Relaxed point defects in GeSeS (Pmmn)

Each is one defect in a periodic cell, named by the atoms that it adds and removes. Nearby atoms may have rearranged, and its site needn't be the most stable one. Unless it was free, the lattice is the bulk crystal's, which may come from another functional.

One S vacancy (Ge16S15Se16, charge -2), relaxed in r2SCAN+rVV10:
47
Lattice="7.0558 -7.2656 0 -7.0558 -7.2656 0 0 0 -11.1696" pbc="T T T"
S 1.755 -10.904 -9.878
S -5.301 -7.262 -9.879
S -1.744 -7.261 -9.88
S 1.791 -7.268 -9.857
S -1.744 -3.64 -9.88
S 1.791 -3.634 -9.857
S -1.752 -10.91 -9.848
S 5.304 -7.257 -9.848
Ge -3.517 -7.256 -8.482
Ge 0.012 -7.277 -8.465
Ge -3.517 -3.644 -8.481
Ge 0.012 -3.623 -8.465
Ge -3.514 -10.898 -8.432
Ge 0.016 -10.896 -8.443
Ge -7.039 -7.272 -8.444
Ge 3.542 -7.268 -8.431
Se -3.503 -5.45 -6.953
Se 0.049 -12.717 -6.922
Se -3.455 -9.062 -6.931
Se 0.066 -9.077 -6.923
Se 3.601 -9.104 -6.931
Se 3.573 -5.45 -6.904
Se 0.034 -5.45 -6.947
Se 0.067 -1.824 -6.922
Se -1.877 -10.869 -4.397
Se 5.177 -7.297 -4.392
Se 1.688 -7.273 -4.241
Se -1.798 -7.227 -4.219
Se -1.797 -3.672 -4.217
Se 1.688 -3.628 -4.238
Se 1.736 -11.018 -4.135
Se -5.319 -7.151 -4.134
Ge -1.835 -9.134 -2.831
Ge 1.71 -9.14 -2.779
Ge 5.22 -9.032 -2.827
Ge 1.71 -1.761 -2.775
Ge -1.492 -12.714 -2.738
Ge 1.833 -5.451 -2.697
Ge -1.761 -5.45 -2.619
Ge 1.467 -12.717 -2.274
S -0.081 -9.244 -1.381
S -3.567 -9.124 -1.376
S 3.485 -9.043 -1.375
S 3.606 -5.45 -1.416
S -0.081 -1.66 -1.377
S 0.068 -5.452 -1.303
S -3.4 -5.452 -1.216

One S vacancy (Ge16S15Se16, charge -1, atomic moments summing to 0.7 μB), relaxed in r2SCAN+rVV10:
47
Lattice="7.0558 -7.2656 0 -7.0558 -7.2656 0 0 0 -11.1696" pbc="T T T"
S -1.76 -10.905 -9.871
S 1.742 -10.903 -9.866
S -5.312 -7.263 -9.868
S -1.771 -7.269 -9.88
S 1.754 -7.272 -9.883
S 5.295 -7.262 -9.873
S -1.773 -3.634 -9.882
S 1.755 -3.631 -9.885
Ge -3.533 -7.258 -8.476
Ge -0.007 -7.267 -8.471
Ge 3.518 -7.262 -8.477
Ge -3.534 -3.643 -8.476
Ge -0.007 -3.632 -8.475
Ge 3.518 -3.639 -8.477
Ge -0.009 -10.9 -8.445
Ge 7.048 -7.268 -8.449
Se -3.521 -9.079 -6.96
Se 3.537 -9.087 -6.96
Se 0.039 -12.719 -6.921
Se 0.01 -9.074 -6.937
Se -3.488 -5.45 -6.942
Se 3.566 -5.451 -6.946
Se 0.04 -5.448 -6.949
Se 0.01 -1.827 -6.939
Se -1.812 -10.931 -4.254
Se 1.757 -10.946 -4.229
Se -1.777 -7.259 -4.228
Se 1.743 -7.261 -4.234
Se -5.301 -7.224 -4.217
Se 5.251 -7.237 -4.243
Se -1.778 -3.638 -4.214
Se 1.735 -3.633 -4.22
Ge -1.779 -9.118 -2.767
Ge 1.763 -9.118 -2.768
Ge 5.273 -9.047 -2.751
Ge -5.292 -9.047 -2.748
Ge -1.793 -5.453 -2.667
Ge 1.831 -5.452 -2.676
Ge -1.492 -12.71 -2.594
Ge 1.504 -12.712 -2.531
S -0.006 -9.23 -1.353
S -3.526 -9.088 -1.338
S 3.516 -9.077 -1.339
S -3.534 -5.451 -1.308
S 0.028 -5.462 -1.311
S 3.597 -5.452 -1.329
S -0.008 -1.677 -1.336

One S vacancy (Ge16S15Se16, charge +1, atomic moments summing to 0.7 μB), loosely relaxed in r2SCAN+rVV10:
47
Lattice="7.0558 -7.2656 0 -7.0558 -7.2656 0 0 0 -11.1696" pbc="T T T"
S -1.769 -10.955 -9.906
S 1.722 -10.968 -9.888
S -5.335 -7.309 -9.886
S -1.805 -7.306 -9.911
S 1.727 -7.321 -9.913
S 5.272 -7.327 -9.889
S -1.799 -3.689 -9.902
S 1.736 -3.685 -9.921
Ge -0.027 -10.961 -8.479
Ge -3.559 -7.319 -8.502
Ge -0.038 -7.315 -8.513
Ge 3.489 -7.332 -8.51
Ge -3.559 -3.704 -8.498
Ge -0.026 -3.702 -8.508
Ge 3.502 -3.698 -8.528
Ge -0.029 -0.067 -8.473
Se -3.538 -9.146 -6.986
Se -0.044 -9.124 -6.968
Se 3.48 -9.148 -6.979
Se -3.521 -5.513 -6.96
Se 0.015 -5.511 -6.975
Se 3.532 -5.505 -6.992
Se -0.014 -1.895 -6.97
Se -0.006 -12.772 -6.945
Se -5.404 -7.203 -4.256
Se -1.746 -10.879 -4.169
Se 1.655 -10.847 -4.238
Se -1.755 -7.217 -4.221
Se 1.865 -7.213 -4.183
Se 5.252 -7.147 -4.17
Se -1.775 -3.55 -4.231
Se 1.868 -3.588 -4.195
Ge 1.796 -9.051 -2.676
Ge -5.263 -9.001 -2.707
Ge -1.747 -9.011 -2.681
Ge 5.3 -9.021 -2.688
Ge -1.786 -5.379 -2.698
Ge 1.537 -12.666 -2.642
Ge 1.911 -5.388 -2.615
Ge -1.406 -12.653 -2.529
S 0.024 -9.144 -1.282
S 3.551 -9.064 -1.274
S -3.513 -8.996 -1.292
S -3.612 -5.398 -1.348
S 0.051 -5.382 -1.31
S 3.728 -5.387 -1.251
S 0.025 -1.64 -1.304

One Se vacancy (Ge16S16Se15, charge -2), relaxed in r2SCAN+rVV10:
47
Lattice="7.0558 -7.2656 0 -7.0558 -7.2656 0 0 0 -11.1696" pbc="T T T"
S 1.736 -10.757 -9.961
S -1.781 -10.751 -9.94
S -5.333 -7.38 -9.933
S 5.307 -7.378 -9.907
S -1.742 -7.197 -9.794
S 1.717 -7.201 -9.786
S -1.747 -3.687 -9.79
S 1.702 -3.687 -9.781
Ge 3.43 -10.865 -8.552
Ge -3.474 -10.868 -8.537
Ge -3.619 -7.273 -8.549
Ge 3.591 -7.275 -8.53
Ge -0.015 -11.192 -8.363
Ge -0.002 -14.248 -8.293
Ge -0.013 -7.314 -8.325
Ge -0.022 -3.609 -8.314
Se -3.551 -9.066 -6.99
Se 3.502 -9.076 -6.986
Se -3.865 -5.435 -7.019
Se 3.853 -5.435 -7.005
Se -0.027 -9.097 -6.862
Se 0.008 -5.469 -6.832
Se -0.031 -1.853 -6.827
Se -1.768 -10.913 -4.255
Se 1.749 -7.265 -4.259
Se 5.291 -7.249 -4.256
Se -1.776 -3.648 -4.256
Se 1.745 -3.636 -4.264
Se 1.751 -10.914 -4.243
Se -1.778 -7.258 -4.245
Se -5.303 -7.249 -4.243
Ge -1.729 -12.715 -2.706
Ge -5.281 -9.084 -2.741
Ge -1.748 -9.083 -2.735
Ge 1.776 -9.082 -2.738
Ge -5.251 -5.449 -2.693
Ge -1.737 -5.448 -2.71
Ge 1.806 -5.449 -2.73
Ge -1.747 -1.822 -2.747
S 0.036 -12.717 -1.296
S -3.519 -9.074 -1.336
S 0.015 -9.081 -1.326
S 3.544 -9.086 -1.341
S -3.481 -5.455 -1.29
S 0.042 -5.45 -1.317
S 3.56 -5.455 -1.308
S 0.011 -1.814 -1.332

One Se vacancy (Ge16S16Se15, charge -1, atomic moments summing to 0.7 μB), relaxed in r2SCAN+rVV10:
47
Lattice="7.0558 -7.2656 0 -7.0558 -7.2656 0 0 0 -11.1696" pbc="T T T"
S -1.778 -10.822 -9.919
S 1.724 -10.819 -9.935
S -5.338 -7.33 -9.92
S 5.295 -7.328 -9.9
S -1.765 -7.22 -9.795
S 1.729 -7.22 -9.797
S -1.765 -3.668 -9.79
S 1.722 -3.671 -9.795
Ge -3.489 -10.877 -8.499
Ge 3.438 -10.871 -8.511
Ge -3.614 -7.272 -8.509
Ge 3.572 -7.268 -8.495
Ge -0.014 -14.22 -8.399
Ge -0.022 -11.209 -8.434
Ge -0.014 -7.334 -8.357
Ge -0.016 -3.576 -8.349
Se -3.53 -9.068 -6.961
Se 3.522 -9.075 -6.959
Se -3.835 -5.438 -6.986
Se 3.826 -5.438 -6.971
Se -0.003 -9.199 -6.921
Se -0.006 -5.46 -6.857
Se -0.002 -1.726 -6.902
Se -1.776 -7.268 -4.252
Se 1.756 -7.273 -4.256
Se -1.779 -3.636 -4.262
Se 1.755 -3.629 -4.259
Se -1.766 -10.913 -4.241
Se 1.752 -10.915 -4.231
Se -5.302 -7.25 -4.231
Se 5.291 -7.249 -4.242
Ge -1.734 -12.714 -2.699
Ge -5.283 -9.084 -2.73
Ge -1.751 -9.082 -2.728
Ge 1.774 -9.083 -2.727
Ge -5.25 -5.449 -2.688
Ge -1.732 -5.448 -2.73
Ge 1.8 -5.449 -2.737
Ge -1.75 -1.823 -2.737
S 0.034 -12.718 -1.294
S -3.52 -9.074 -1.326
S 0.012 -9.073 -1.319
S 3.541 -9.091 -1.329
S -3.47 -5.45 -1.3
S 0.037 -5.451 -1.33
S 3.547 -5.452 -1.312
S 0.009 -1.824 -1.324

One Ge vacancy (Ge15S16Se16, charge -4), relaxed in r2SCAN+rVV10:
47
Lattice="7.0558 -7.2656 0 -7.0558 -7.2656 0 0 0 -11.1696" pbc="T T T"
S -5.27 -7.267 -9.982
S -1.711 -7.266 -9.909
S 1.759 -7.266 -9.897
S 5.323 -7.267 -9.936
S -1.71 -10.895 -9.762
S 1.733 -10.895 -9.765
S -1.709 -3.638 -9.761
S 1.733 -3.639 -9.763
Ge -3.639 -7.268 -8.676
Ge 3.679 -7.269 -8.646
Ge 0.021 -7.265 -8.51
Ge -3.513 -10.902 -8.423
Ge -3.514 -3.634 -8.424
Ge 0.018 -11.016 -8.245
Ge 0.019 -3.514 -8.242
Se -3.481 -9.029 -7.006
Se 3.546 -9.036 -6.991
Se -3.483 -5.507 -7.007
Se 3.546 -5.502 -6.991
Se 0.033 -9.016 -6.946
Se 0.033 -5.514 -6.945
Se 0.051 -12.648 -6.707
Se 0.052 -1.88 -6.706
Se -1.838 -10.899 -4.257
Se 1.602 -10.896 -4.295
Se -5.333 -7.265 -4.316
Se 5.279 -7.265 -4.261
Se -1.838 -3.633 -4.256
Se 1.602 -3.635 -4.296
Se -1.772 -7.266 -4.217
Se 1.742 -7.266 -4.183
Ge 1.754 -12.721 -2.777
Ge 1.754 -1.81 -2.777
Ge -1.784 -9.102 -2.71
Ge 1.791 -9.121 -2.702
Ge 5.29 -9.078 -2.719
Ge 5.291 -5.453 -2.719
Ge -1.784 -5.43 -2.709
Ge 1.79 -5.41 -2.702
S 0.019 -12.735 -1.337
S -3.561 -9.069 -1.326
S -0.009 -9.089 -1.311
S 3.559 -9.049 -1.278
S -3.561 -5.462 -1.326
S 3.559 -5.482 -1.278
S -0.009 -5.442 -1.311
S 0.019 -1.796 -1.338

One Ge vacancy (Ge15S16Se16, charge -3, atomic moments summing to 0.6 μB), relaxed in r2SCAN+rVV10:
47
Lattice="7.0558 -7.2656 0 -7.0558 -7.2656 0 0 0 -11.1696" pbc="T T T"
S -5.288 -7.267 -10.06
S 5.304 -7.267 -9.973
S -1.709 -7.266 -9.904
S -1.73 -10.879 -9.787
S 1.735 -10.844 -9.795
S 1.75 -7.265 -9.831
S -1.73 -3.653 -9.783
S 1.734 -3.687 -9.79
Ge -3.667 -7.268 -8.739
Ge 3.699 -7.266 -8.633
Ge -0.003 -7.266 -8.465
Ge 3.53 -10.885 -8.44
Ge 3.532 -3.645 -8.439
Ge 0.015 -10.981 -8.31
Ge 0.014 -3.548 -8.304
Se -3.595 -9.015 -7.03
Se 3.615 -9.045 -6.968
Se -3.604 -5.516 -7.031
Se 3.623 -5.486 -6.967
Se -0.007 -9.048 -6.916
Se -0.009 -5.486 -6.915
Se 0.106 -12.705 -6.837
Se 0.103 -1.829 -6.827
Se 1.629 -10.891 -4.259
Se -5.308 -7.266 -4.269
Se 1.628 -3.641 -4.262
Se -1.868 -10.911 -4.233
Se -1.757 -7.266 -4.226
Se 1.776 -7.267 -4.204
Se 5.301 -7.266 -4.209
Se -1.867 -3.622 -4.233
Ge -1.761 -12.713 -2.68
Ge 1.761 -12.714 -2.739
Ge -1.766 -9.096 -2.71
Ge 1.789 -9.101 -2.691
Ge -1.766 -5.436 -2.71
Ge 1.791 -5.431 -2.692
Ge -1.761 -1.819 -2.681
Ge 1.761 -1.82 -2.741
S 0.027 -12.74 -1.3
S -3.533 -9.07 -1.319
S -0.003 -9.088 -1.298
S 3.547 -9.054 -1.262
S -3.532 -5.463 -1.318
S 3.548 -5.479 -1.261
S -0.002 -5.444 -1.299
S 0.027 -1.793 -1.301

One interstitial S atom (Ge16S17Se16, charge -2), loosely relaxed in r2SCAN+rVV10:
49
Lattice="7.0558 -7.2656 0 -7.0558 -7.2656 0 0 0 -11.1696" pbc="T T T"
S -1.709 -11.007 -10.152
S -1.717 -3.546 -10.134
S 1.821 -10.8 -10.007
S -1.787 -7.266 -9.986
S -5.37 -7.243 -9.955
S 1.828 -3.704 -9.969
S 1.783 -7.255 -9.934
S 5.365 -7.264 -9.702
Ge -0.012 -10.835 -8.71
Ge -0.005 -3.704 -8.687
Ge -3.381 -10.867 -8.567
Ge -0.01 -7.266 -8.589
Ge -3.573 -7.221 -8.613
Ge -3.412 -3.564 -8.62
Ge 3.53 -7.232 -8.456
Ge -6.867 -7.264 -8.196
Se -0.201 -9.068 -7.127
Se -3.877 -8.998 -7.062
Se -0.155 -5.479 -7.11
Se -3.776 -5.37 -7.126
Se -0.254 -12.401 -7.039
Se 3.363 -9.07 -7.006
Se 3.383 -5.428 -6.98
Se -0.262 -2.128 -7.036
S -5.504 -7.235 -6.287
Se 1.851 -7.284 -4.308
Se -1.799 -10.888 -4.192
Se -1.727 -7.265 -4.19
Se 5.465 -7.264 -4.2
Se -1.795 -3.642 -4.196
Se 1.72 -11.019 -4.131
Se 1.719 -3.56 -4.121
Se -5.115 -7.302 -3.774
Ge 1.829 -9.095 -2.762
Ge 1.829 -5.481 -2.752
Ge -1.684 -12.711 -2.671
Ge -1.724 -9.084 -2.659
Ge -1.724 -5.449 -2.662
Ge -1.677 -1.824 -2.675
Ge -5.237 -5.415 -2.403
Ge 1.824 -1.905 -2.391
S 0.093 -9.056 -1.329
S 3.574 -9.048 -1.329
S 0.089 -5.497 -1.324
S 3.572 -5.509 -1.321
S -0.036 -12.63 -1.129
S -3.373 -9.19 -1.124
S -3.376 -5.37 -1.133
S -0.034 -1.916 -1.125

One interstitial S atom (Ge16S17Se16, charge -1, atomic moments summing to 0.7 μB), loosely relaxed in r2SCAN+rVV10:
49
Lattice="7.0558 -7.2656 0 -7.0558 -7.2656 0 0 0 -11.1696" pbc="T T T"
S -1.768 -3.594 -10.094
S -1.766 -10.927 -10.045
S 1.765 -10.811 -9.969
S -5.325 -7.253 -9.976
S -1.722 -7.265 -9.991
S 1.772 -3.693 -9.962
S 1.806 -7.254 -9.935
S 5.382 -7.255 -9.762
Ge -3.485 -10.902 -8.569
Ge -0.035 -10.844 -8.618
Ge 3.59 -10.791 -8.612
Ge 0.027 -7.279 -8.566
Ge -3.519 -7.204 -8.643
Ge -0.055 -3.733 -8.648
Ge 3.563 -7.22 -8.496
Ge -6.865 -7.294 -8.277
Se -0.11 -9.065 -7.06
Se -3.658 -9.009 -7.079
Se -0.083 -5.502 -7.068
Se -3.615 -5.358 -7.132
Se -0.204 -12.498 -6.99
Se 3.443 -9.034 -7.008
Se 3.451 -5.414 -6.985
Se -0.191 -2.102 -7.026
S -5.471 -7.25 -6.437
Se 1.789 -7.282 -4.285
Se -1.795 -10.876 -4.213
Se -1.791 -7.266 -4.184
Se 5.4 -7.265 -4.206
Se -1.793 -3.655 -4.212
Se 1.725 -11.006 -4.132
Se 1.725 -3.563 -4.125
Se -5.207 -7.286 -3.772
Ge -1.712 -12.699 -2.694
Ge -1.746 -9.089 -2.66
Ge 1.802 -9.093 -2.744
Ge 1.804 -5.474 -2.739
Ge -1.746 -5.446 -2.661
Ge -1.709 -1.835 -2.694
Ge 1.797 -12.664 -2.413
Ge 1.801 -1.901 -2.407
S 0.062 -9.063 -1.317
S 3.556 -9.047 -1.329
S 0.06 -5.488 -1.315
S 3.559 -5.503 -1.325
S -0.06 -12.651 -1.154
S -0.057 -1.894 -1.153
S -3.405 -9.179 -1.134
S -3.411 -5.373 -1.139

One interstitial Se atom (Ge16S16Se17, charge -2), loosely relaxed in r2SCAN+rVV10:
49
Lattice="7.0558 -7.2656 0 -7.0558 -7.2656 0 0 0 -11.1696" pbc="T T T"
S -5.107 -7.583 -10.301
S 1.769 -4.006 -10.112
S -1.619 -7.399 -9.951
S 5.231 -7.76 -9.857
S -1.836 -3.851 -9.907
S -1.75 -10.973 -9.83
S 1.677 -10.95 -9.778
S 1.758 -7.439 -9.796
Ge 0.079 -13.683 -9.426
Ge -3.509 -7.48 -8.776
Ge 3.408 -3.887 -8.658
Ge -3.52 -3.795 -8.516
Ge 0.044 -3.341 -8.515
Ge 3.559 -7.503 -8.449
Ge 0.017 -7.161 -8.406
Ge -0.063 -10.856 -8.318
Se -3.899 -9.273 -7.195
Se -3.511 -5.727 -7.139
Se -6.232 -7.22 -7.028
Se 3.658 -5.623 -7.021
Se 0.042 -5.326 -6.985
Se 3.227 -9.339 -6.914
Se -0.266 -8.964 -6.887
Se -0.766 -1.56 -6.523
Se 0.008 -12.277 -6.398
Se 5.488 -7.334 -4.363
Se -1.683 -3.731 -4.274
Se -1.648 -7.279 -4.193
Se -1.695 -10.931 -4.116
Se 1.83 -10.778 -4.123
Se 1.905 -7.073 -4.129
Se 1.821 -3.503 -4.111
Se -5.137 -7.123 -4.037
Ge -1.602 -1.85 -2.828
Ge -1.608 -9.091 -2.676
Ge 1.927 -8.936 -2.664
Ge -1.749 -5.465 -2.672
Ge -5.119 -8.98 -2.575
Ge 5.209 -5.56 -2.588
Ge 1.789 -12.572 -2.538
Ge 1.811 -5.305 -2.544
S 3.743 -8.974 -1.358
S 0.171 -8.995 -1.266
S 0.083 -1.797 -1.301
S 0.016 -12.603 -1.179
S -3.314 -9.002 -1.217
S -3.461 -5.358 -1.216
S -0.018 -5.407 -1.242
S 3.476 -5.266 -1.058

One interstitial Ge atom (Ge17S16Se16, charge +4), relaxed in r2SCAN+rVV10:
49
Lattice="7.0558 -7.2656 0 -7.0558 -7.2656 0 0 0 -11.1696" pbc="T T T"
S -5.257 -7.293 -10.024
S 5.227 -7.213 -10.019
S -1.802 -10.885 -9.913
S 1.735 -7.279 -9.904
S -1.759 -7.249 -9.903
S 1.756 -3.641 -9.916
S -1.758 -3.549 -9.856
S 1.714 -10.961 -9.845
Ge 7.044 -7.256 -8.754
Ge 3.513 -10.881 -8.453
Ge -0.079 -10.729 -8.532
Ge -3.533 -7.26 -8.534
Ge -0.01 -7.264 -8.487
Ge 3.51 -7.253 -8.527
Ge 0.036 -3.801 -8.535
Ge 3.506 -3.626 -8.487
Se 0.383 -12.805 -7.094
Se -0.369 -1.727 -7.122
Se -3.713 -9.066 -6.999
Se 3.352 -9.046 -6.972
Se -3.339 -5.457 -6.987
Se 3.74 -5.446 -6.994
Se -0.157 -9.051 -6.918
Se 0.162 -5.478 -6.915
Ge -7.048 -7.272 -5.359
Se -1.791 -10.866 -4.225
Se 1.743 -10.858 -4.22
Se -4.78 -7.271 -4.231
Se 4.777 -7.279 -4.242
Se -1.791 -3.675 -4.221
Se 1.752 -3.685 -4.224
Se -1.688 -7.266 -4.113
Se 1.673 -7.273 -4.123
Ge -1.814 -12.625 -2.678
Ge 1.838 -12.613 -2.669
Ge -1.808 -1.921 -2.668
Ge 1.847 -1.928 -2.672
Ge -1.711 -9.134 -2.596
Ge 1.746 -9.129 -2.589
Ge -1.712 -5.405 -2.59
Ge 1.743 -5.413 -2.594
S 0.012 -12.841 -1.387
S 0.022 -1.697 -1.386
S -3.5 -9.079 -1.239
S 0.018 -9.143 -1.175
S 3.541 -9.092 -1.232
S -3.507 -5.455 -1.239
S 0.016 -5.4 -1.176
S 3.537 -5.445 -1.24

One interstitial Ge atom (Ge17S16Se16, charge +2), loosely relaxed in r2SCAN+rVV10:
49
Lattice="7.0558 -7.2656 0 -7.0558 -7.2656 0 0 0 -11.1696" pbc="T T T"
S -5.306 -7.263 -9.975
S -1.669 -7.264 -10.007
S 5.204 -7.266 -9.99
S -1.695 -10.936 -9.936
S 1.812 -10.892 -9.938
S 1.76 -7.265 -9.929
S -1.697 -3.596 -9.934
S 1.811 -3.638 -9.94
Ge -3.442 -7.265 -8.688
Ge 6.974 -7.268 -8.656
Ge 3.584 -10.82 -8.557
Ge 3.584 -3.706 -8.561
Ge 0.068 -10.848 -8.536
Ge 0.036 -7.266 -8.508
Ge 3.498 -7.265 -8.51
Ge 0.068 -3.68 -8.536
Se -3.359 -9.067 -7.082
Se -3.355 -5.461 -7.08
Se -0.048 -12.753 -7.033
Se 0.058 -9.081 -6.971
Se 3.575 -9.072 -6.98
Se 3.576 -5.455 -6.984
Se 0.06 -5.45 -6.974
Se -0.046 -1.779 -7.032
Ge -5.161 -7.255 -6.19
Se 1.604 -7.26 -4.312
Se -1.736 -10.903 -4.205
Se 1.802 -10.93 -4.18
Se -1.995 -7.263 -4.242
Se 5.105 -7.263 -4.169
Se -1.736 -3.623 -4.206
Se 1.802 -3.588 -4.184
Se -5.704 -7.258 -3.769
Ge -1.781 -9.076 -2.708
Ge 5.262 -9.092 -2.658
Ge 1.739 -9.034 -2.741
Ge 1.737 -5.484 -2.745
Ge -1.782 -5.45 -2.709
Ge 5.262 -5.433 -2.657
Ge 1.762 -12.54 -2.466
Ge 1.764 -1.98 -2.468
S 3.474 -9.074 -1.301
S -0.005 -9.04 -1.331
S -0.006 -5.483 -1.333
S 3.472 -5.45 -1.303
S -0.067 -12.633 -1.171
S -3.469 -9.103 -1.198
S -3.47 -5.42 -1.198
S -0.065 -1.892 -1.173

One interstitial Ge atom (Ge17S16Se16, charge +1, atomic moments summing to 0.6 μB), loosely relaxed in r2SCAN+rVV10:
49
Lattice="7.0558 -7.2656 0 -7.0558 -7.2656 0 0 0 -11.1696" pbc="T T T"
S -1.727 -10.93 -9.993
S 1.774 -10.86 -9.968
S -5.292 -7.264 -9.973
S -1.678 -7.264 -9.996
S 5.247 -7.264 -9.969
S 1.774 -3.668 -9.969
S -1.727 -3.598 -9.99
S 1.778 -7.264 -9.937
Ge -3.446 -7.264 -8.662
Ge 3.565 -10.835 -8.603
Ge 7.009 -7.266 -8.608
Ge 3.565 -3.692 -8.606
Ge 0.023 -10.868 -8.548
Ge 0.045 -7.265 -8.517
Ge 3.518 -7.265 -8.517
Ge 0.024 -3.661 -8.548
Se -3.395 -9.069 -7.078
Se -3.394 -5.46 -7.075
Se 0.013 -12.783 -6.993
Se 0.039 -9.066 -7.004
Se 3.59 -9.078 -7.012
Se 0.039 -5.463 -7.005
Se 3.59 -5.449 -7.015
Se 0.013 -1.749 -6.993
Ge -5.154 -7.263 -6.144
Se 1.592 -7.261 -4.308
Se -1.732 -10.899 -4.196
Se 1.805 -10.94 -4.17
Se -2.017 -7.262 -4.233
Se 5.116 -7.264 -4.186
Se -1.733 -3.626 -4.197
Se 1.804 -3.58 -4.172
Se -5.712 -7.26 -3.719
Ge -1.777 -9.068 -2.7
Ge 5.27 -9.084 -2.658
Ge 1.746 -9.035 -2.74
Ge -1.777 -5.456 -2.7
Ge 1.745 -5.485 -2.742
Ge 5.271 -5.442 -2.66
Ge 1.774 -12.546 -2.446
Ge 1.772 -1.975 -2.448
S 3.48 -9.073 -1.301
S 0.004 -9.038 -1.328
S 0.004 -5.485 -1.329
S 3.48 -5.451 -1.303
S -0.067 -12.62 -1.164
S -3.458 -9.114 -1.183
S -3.456 -5.41 -1.182
S -0.068 -1.904 -1.164

S in place of one Ge atom (Ge15S17Se16, charge +2), loosely relaxed in r2SCAN+rVV10:
48
Lattice="7.0558 -7.2656 0 -7.0558 -7.2656 0 0 0 -11.1696" pbc="T T T"
S -1.88 -10.827 -10.021
S -5.19 -7.585 -10.025
S 1.614 -3.753 -9.997
S 1.978 -7.368 -9.891
S -1.606 -7.18 -9.868
S 5.665 -7.296 -9.836
S -1.944 -3.673 -9.823
S 1.552 -11.098 -9.743
Ge 3.409 -3.52 -8.686
S -6.757 -7.36 -8.558
Ge -0.267 -10.786 -8.458
Ge 3.734 -7.417 -8.501
Ge -3.417 -7.293 -8.525
Ge 0.181 -7.265 -8.468
Ge -0.096 -3.685 -8.535
Ge 3.367 -10.962 -8.385
Se 0.094 -1.786 -7.082
Se -3.474 -9.131 -7.025
Se 3.787 -5.395 -7.012
Se 3.637 -9.118 -6.878
Se 0.046 -9.026 -6.919
Se -3.727 -5.567 -6.923
Se 0.315 -5.425 -6.941
Se -0.902 -12.467 -6.786
Se 1.726 -10.906 -4.228
Se -5.285 -7.271 -4.193
Se 1.769 -7.255 -4.223
Se -1.763 -7.225 -4.174
Se 5.306 -7.214 -4.212
Se -1.783 -3.608 -4.244
Se 1.761 -3.61 -4.187
Se -1.798 -10.779 -4.134
Ge -1.74 -12.656 -2.687
Ge 1.74 -9.081 -2.707
Ge 5.259 -9.061 -2.722
Ge -5.27 -5.439 -2.688
Ge -1.753 -5.403 -2.683
Ge 1.778 -5.445 -2.688
Ge 1.739 -1.798 -2.657
Ge -1.779 -8.992 -2.597
S 0.024 -12.695 -1.287
S 3.514 -9.078 -1.311
S -3.512 -5.395 -1.275
S 0.023 -5.432 -1.284
S 3.558 -5.443 -1.285
S -0.05 -1.821 -1.293
S 0.03 -9.056 -1.248
S -3.571 -9.016 -1.215

S in place of one Ge atom (Ge15S17Se16, charge +1, atomic moments summing to 0.6 μB), loosely relaxed in r2SCAN+rVV10:
48
Lattice="7.0558 -7.2656 0 -7.0558 -7.2656 0 0 0 -11.1696" pbc="T T T"
S -5.062 -7.552 -10.069
S -1.931 -10.77 -9.969
S 5.896 -7.041 -9.963
S 1.559 -3.73 -9.926
S 1.924 -7.35 -9.841
S -1.62 -7.143 -9.842
S -1.993 -3.597 -9.767
S 1.514 -11.108 -9.682
S -6.65 -7.142 -8.737
Ge 3.358 -3.561 -8.626
Ge 3.79 -7.566 -8.538
Ge -3.401 -7.328 -8.501
Ge 0.165 -7.213 -8.45
Ge -0.309 -10.757 -8.415
Ge -0.148 -3.566 -8.433
Ge 3.328 -10.97 -8.315
Se -0.05 -1.69 -7.052
Se -3.576 -9.154 -6.99
Se 3.776 -5.467 -7.031
Se -0.063 -8.973 -6.9
Se -3.707 -5.607 -6.901
Se 0.254 -5.382 -6.925
Se -0.923 -12.488 -6.816
Se 3.421 -9.184 -6.78
Se 1.762 -10.91 -4.255
Se -1.745 -3.632 -4.258
Se -5.299 -7.295 -4.242
Se -1.763 -7.265 -4.197
Se 1.763 -7.261 -4.227
Se 5.3 -7.246 -4.222
Se 1.783 -3.656 -4.191
Se -1.764 -10.83 -4.138
Ge -1.705 -12.696 -2.683
Ge -5.286 -9.084 -2.695
Ge 1.758 -9.095 -2.723
Ge -5.23 -5.464 -2.738
Ge 1.809 -5.47 -2.67
Ge -1.715 -5.435 -2.709
Ge -1.766 -1.825 -2.731
Ge -1.762 -9.034 -2.619
S 0.087 -12.699 -1.317
S 0.038 -9.087 -1.267
S 3.529 -9.111 -1.329
S 0.035 -5.456 -1.283
S 3.591 -5.465 -1.273
S -3.484 -5.426 -1.314
S -0.01 -1.837 -1.316
S -3.551 -9.044 -1.244

Se in place of one Ge atom (Ge15S16Se17, charge +2), relaxed in r2SCAN+rVV10:
48
Lattice="7.0558 -7.2656 0 -7.0558 -7.2656 0 0 0 -11.1696" pbc="T T T"
S -5.059 -7.579 -10.098
S -1.884 -10.822 -9.998
S 1.609 -3.757 -9.968
S 1.935 -7.347 -9.895
S 5.523 -7.296 -9.898
S -1.577 -7.183 -9.878
S -1.922 -3.668 -9.816
S 1.547 -11.113 -9.711
Ge 3.4 -3.508 -8.668
Ge -3.389 -7.312 -8.559
Ge 3.688 -7.425 -8.526
Se -6.763 -7.254 -8.528
Ge 0.166 -7.253 -8.461
Ge -0.097 -3.672 -8.498
Ge 3.386 -10.959 -8.38
Ge -0.273 -10.76 -8.439
Se -3.472 -9.12 -7.017
Se 3.769 -5.406 -7.016
Se 0.072 -1.812 -7.003
Se 3.608 -9.107 -6.884
Se 0.037 -9.008 -6.905
Se -3.692 -5.579 -6.944
Se 0.278 -5.432 -6.922
Se -0.933 -12.438 -6.748
Se -1.785 -3.595 -4.251
Se 1.731 -10.911 -4.232
Se -5.289 -7.277 -4.208
Se 1.762 -7.263 -4.222
Se -1.767 -7.227 -4.188
Se 5.298 -7.213 -4.192
Se 1.755 -3.63 -4.198
Se -1.805 -10.802 -4.137
Ge -1.734 -12.66 -2.665
Ge 1.755 -9.086 -2.71
Ge 5.276 -9.065 -2.711
Ge 1.781 -5.457 -2.685
Ge -5.258 -5.449 -2.697
Ge -1.742 -5.399 -2.704
Ge 1.759 -1.81 -2.674
Ge -1.762 -9.004 -2.623
S 0.045 -12.703 -1.284
S 0.036 -9.055 -1.265
S 3.523 -9.094 -1.309
S 3.553 -5.452 -1.274
S -3.497 -5.405 -1.292
S 0.019 -5.449 -1.293
S -0.022 -1.826 -1.298
S -3.544 -9.02 -1.239
